Relaxed structures: PbZr0.25Sn0.75O3/BaSnO3 on PbZr0.25Sn0.75O3(001)

Each layer is strained to the substrate's lattice, and an alloy is one ordered cell. In a superlattice, the layers' middles were held while the interfaces relaxed.

Bulk PbZr0.25Sn0.75O3, strained in its (001) plane, started from a⁻a⁻c⁻ tilts (PbZr0.25Sn0.75O3), relaxed in r2SCAN:
{"group": "P-1", "cell": {"a": 5.781, "b": 5.781, "c": 8.163, "alpha": 90.03, "beta": 90.15, "gamma": 90.0}, "sites": [["O", "2i", 0.0032, 0.9412, 0.7466], ["O", "2i", 0.2211, 0.2802, 0.5365], ["O", "2i", 0.2285, 0.2763, 0.967], ["O", "2i", 0.2751, 0.7705, 0.0327], ["O", "2i", 0.2794, 0.7793, 0.4648], ["O", "2i", 0.4892, 0.4326, 0.2519], ["Pb", "2i", 0.0157, 0.5076, 0.2512], ["Pb", "2i", 0.4884, 0.0065, 0.7482], ["Sn", "1b", 0, 0, 0.5], ["Sn", "1e", 0.5, 0.5, 0], ["Sn", "1h", 0.5, 0.5, 0.5], ["Zr", "1a", 0, 0, 0]]}

Bulk BaSnO3, strained in its (001) plane, started from a⁻a⁻c⁻ tilts (BaSnO3), relaxed in r2SCAN:
{"group": "C2/c", "cell": {"a": 10.13, "b": 5.781, "c": 5.781, "beta": 124.8}, "sites": [["Ba", "4e", 0, 0.25, 0.75], ["O", "4e", 0, 0.2502, 0.25], ["O", "8f", 0.2499, 0.0003, 0.2496], ["Sn", "4d", 0.25, 0.25, 0.5]]}

A superlattice of the two layers (11 Ba, 72 O, 13 Pb, 21 Sn and 3 Zr atoms), relaxed in r2SCAN:
120
Lattice="5.781 0 0 0 5.781 0 -0.0137 0.0651 49.4038" pbc="T T T"
Sn 0 0.002 0.003
Sn 2.896 2.894 0.001
O 4.447 1.548 0.121
O 4.226 4.441 0.099
Ba 2.899 0.011 2.091
O 2.809 2.894 2.081
Ba 5.778 2.9 2.092
O 0.085 5.771 2.081
O 4.313 1.423 4.126
O 4.362 4.314 4.131
O 1.42 1.475 4.196
Sn 2.886 2.894 4.162
O 1.474 4.366 4.203
Sn 0.007 5.784 4.162
Ba 0 2.893 6.242
O 2.912 2.89 6.24
Ba 2.892 5.783 6.242
O 5.761 5.784 6.24
O 1.445 1.445 8.319
O 4.336 1.445 8.318
Sn 2.89 2.89 8.319
O 1.445 4.336 8.319
O 4.336 4.336 8.318
Sn 0 5.781 8.319
Ba 0 2.891 10.398
O 2.89 2.891 10.398
O 0 5.781 10.398
Ba 2.891 5.781 10.398
O 1.445 1.445 12.478
O 4.336 1.445 12.478
Sn 2.89 2.89 12.478
O 1.445 4.336 12.478
O 4.336 4.336 12.478
Sn 0 5.781 12.478
Ba 0 2.89 14.557
O 2.891 2.89 14.557
O 0 5.781 14.557
Ba 2.89 5.781 14.557
O 4.32 1.431 16.649
O 1.428 1.463 16.615
Sn 2.885 2.892 16.63
O 4.351 4.321 16.647
O 1.459 4.352 16.609
Sn 0.003 5.782 16.63
Ba -0.005 2.893 18.692
O 2.839 2.897 18.703
O 0.047 5.775 18.704
Ba 2.892 5.787 18.709
O 4.369 1.482 20.697
O 4.29 4.377 20.73
O 1.502 1.387 20.839
Sn 2.894 2.906 20.776
O 1.384 4.273 20.832
Sn 0 5.781 20.775
O 5.572 0.036 22.828
Pb 2.996 0.198 22.805
O 3.022 2.703 22.84
Ba 0.016 2.917 22.817
O 1.607 4.471 24.708
O 1.292 1.609 24.825
Sn 2.879 2.892 24.926
Zr 0.026 5.769 24.92
O 4.143 1.281 25.049
O 4.48 4.151 25.066
Pb 2.885 5.663 26.947
Pb 0.026 2.809 26.978
O 2.54 3.023 26.987
O 0.294 5.784 26.998
O 4.115 1.252 28.728
O 4.547 4.134 28.772
Sn 2.902 2.904 29.01
Sn 5.764 5.792 29.006
O 1.227 1.677 29.221
O 1.652 4.554 29.271
Pb 2.855 0.112 31.033
O 3.267 2.835 31.029
Pb 0.024 2.982 31.015
O 5.444 5.791 31.014
O 1.321 1.615 32.811
O 1.593 4.485 32.809
Sn 2.885 2.916 33.079
Zr -0.005 5.806 33.079
O 4.177 1.346 33.349
O 4.449 4.216 33.347
O 0.333 0.049 35.147
Pb 5.737 2.854 35.135
O 2.494 2.979 35.135
Pb 2.93 5.725 35.129
O 4.157 1.316 36.861
O 4.495 4.203 36.872
Sn 2.883 2.926 37.16
Sn -0.007 5.816 37.16
O 1.271 1.648 37.449
O 1.609 4.535 37.459
Pb 2.837 0.126 39.192
O 3.272 2.872 39.185
Pb 0.029 2.997 39.185
O 5.433 5.802 39.173
O 1.313 1.639 40.997
O 1.596 4.511 40.989
Sn 2.89 2.933 41.235
Zr 5.753 5.823 41.24
O 4.169 1.36 41.497
O 4.45 4.232 41.488
O 0.303 0.06 43.319
Pb -0.002 2.855 43.323
O 2.519 3.027 43.3
Pb 2.874 5.707 43.304
O 4.073 1.245 45.137
O 4.569 4.135 45.157
Sn 2.86 2.936 45.327
Sn 0.009 5.829 45.336
O 1.17 1.752 45.514
O 1.686 4.628 45.549
Pb 2.952 0.159 47.393
O 3.162 2.839 47.356
Pb 5.707 3.027 47.386
O 5.483 5.791 47.359
O 1.55 1.39 49.312
O 1.315 4.278 49.302
